Relaxed structures from a DFT study of gaseous MoO2Cl2(NHMe2); name: dichloro(dimethylamine)dioxomolybdenum

They can include metastable forms and fragments. An ion may have rearranged or come apart. Learned potentials proposed many of the starting structures.

The cation of MoO2Cl2(NHMe2) (2 C, 2 Cl, 7 H, 1 Mo, 1 N and 2 O atoms, charge +1, doublet), relaxed in ωB97X-D3(BJ):
15
pbc="F F F"
Mo -0.712 0.067 3.029
O -1.536 -1.281 2.55
O 0.008 0.694 1.636
Cl -2.136 1.536 3.871
Cl 0.853 -0.512 4.484
C 1.184 0.829 -1.918
N 0.313 0.108 -1.039
C -0.472 -1.016 -1.455
H 1.071 1.91 -1.737
H 0.988 0.569 -2.966
H 2.23 0.565 -1.66
H 0.248 0.406 -0.044
H -0.894 -1.53 -0.582
H -1.292 -0.649 -2.104
H 0.146 -1.696 -2.066

The anion of MoO2Cl2(NHMe2) (2 C, 2 Cl, 7 H, 1 Mo, 1 N and 2 O atoms, charge -1, doublet), relaxed in ωB97X-D3(BJ):
15
pbc="F F F"
Mo -0.801 -0.044 1.622
O 0.604 -1.014 1.78
O -2.213 -0.658 0.871
Cl -1.536 -0.128 3.897
Cl -0.6 2.357 1.642
C 1.348 0.699 -0.619
N -0.044 0.247 -0.565
C -0.261 -0.977 -1.338
H 1.438 1.645 -0.07
H 1.695 0.835 -1.662
H 1.971 -0.055 -0.118
H -0.655 0.986 -0.898
H 0.327 -1.782 -0.872
H -1.323 -1.251 -1.276
H 0.05 -0.86 -2.394

The neutral form of MoOCl2(NHMe2) (2 C, 2 Cl, 7 H, 1 Mo, 1 N and 1 O atoms, triplet), relaxed in ωB97X-D3(BJ):
14
pbc="F F F"
Mo 1.277 1.414 -0.449
O 2.197 2.238 0.655
Cl 2.489 0.07 -1.906
Cl -0.712 2.478 -0.995
C -0.753 -0.932 -0.902
N 0.164 -0.415 0.139
C -0.526 -0.196 1.428
H -1.54 -0.188 -1.079
H -0.188 -1.087 -1.83
H -1.207 -1.883 -0.579
H 0.895 -1.11 0.27
H 0.203 0.133 2.183
H -1.277 0.594 1.292
H -1.022 -1.117 1.774

The cation of MoOCl2(NHMe2) (2 C, 2 Cl, 7 H, 1 Mo, 1 N and 1 O atoms, charge +1, doublet), relaxed in ωB97X-D3(BJ):
14
pbc="F F F"
Mo 1.18 1.341 -0.544
O 1.961 1.729 0.833
Cl 2.408 0.333 -2.101
Cl -0.564 2.588 -1.138
C -0.708 -0.946 -0.884
N 0.2 -0.382 0.165
C -0.521 -0.129 1.45
H -1.522 -0.234 -1.07
H -0.143 -1.122 -1.808
H -1.126 -1.896 -0.522
H 0.927 -1.078 0.344
H 0.198 0.198 2.212
H -1.273 0.653 1.287
H -1.017 -1.055 1.775

The anion of MoOCl2(NHMe2) (2 C, 2 Cl, 7 H, 1 Mo, 1 N and 1 O atoms, charge -1, doublet), relaxed in ωB97X-D3(BJ):
14
pbc="F F F"
Mo -1.548 -1.292 0.152
O -3.102 -0.79 0.554
Cl -0.278 -2.367 1.958
Cl -1.059 -1.367 -2.235
C -0.232 1.484 -0.062
N 0.199 0.153 0.368
C 1.454 -0.262 -0.27
H 0.545 2.255 0.121
H -0.46 1.442 -1.136
H -1.153 1.756 0.474
H 0.339 0.126 1.375
H 1.734 -1.251 0.12
H 2.271 0.457 -0.066
H 1.291 -0.343 -1.353

The neutral form of MoO2Cl(NHMe2) (2 C, 1 Cl, 7 H, 1 Mo, 1 N and 2 O atoms, doublet), relaxed in ωB97X-D3(BJ):
14
pbc="F F F"
Mo -1.453 0.545 1.092
O -1.887 -1 1.626
O -2.544 1.419 0.141
Cl -0.07 1.815 2.487
C 1.184 -0.771 0.434
N 0.298 0.265 -0.151
C -0.054 -0.027 -1.559
H 0.645 -1.728 0.452
H 2.103 -0.872 -0.164
H 1.438 -0.483 1.463
H 0.796 1.153 -0.106
H -0.664 0.793 -1.957
H -0.646 -0.953 -1.589
H 0.854 -0.156 -2.169

The cation of MoO2Cl(NHMe2) (2 C, 1 Cl, 7 H, 1 Mo, 1 N and 2 O atoms, charge +1, singlet), relaxed in ωB97X-D3(BJ):
14
pbc="F F F"
Mo -0.745 0.552 1.545
O -2.358 0.214 1.598
O -0.046 -0.16 2.858
Cl -0.29 2.714 1.348
C 1.476 -0.392 -0.197
N -0.014 -0.524 -0.125
C -0.701 -0.043 -1.367
H 1.924 -0.814 0.713
H 1.85 -0.931 -1.08
H 1.738 0.672 -0.287
H -0.241 -1.513 0.001
H -0.308 -0.587 -2.238
H -1.782 -0.217 -1.277
H -0.502 1.03 -1.493

The anion of MoO2Cl(NHMe2) (2 C, 1 Cl, 7 H, 1 Mo, 1 N and 2 O atoms, charge -1, singlet), relaxed in ωB97X-D3(BJ):
14
pbc="F F F"
Mo -1.447 0.509 1.171
O -1.612 -0.851 2.228
O -2.706 1.161 0.178
Cl 0.182 2.182 1.995
C 1.101 -0.896 0.366
N 0.3 0.224 -0.147
C -0.054 0.064 -1.56
H 0.483 -1.804 0.366
H 2.009 -1.057 -0.247
H 1.389 -0.677 1.403
H 0.838 1.082 -0.008
H -0.662 0.922 -1.876
H -0.669 -0.84 -1.669
H 0.847 -0.02 -2.199
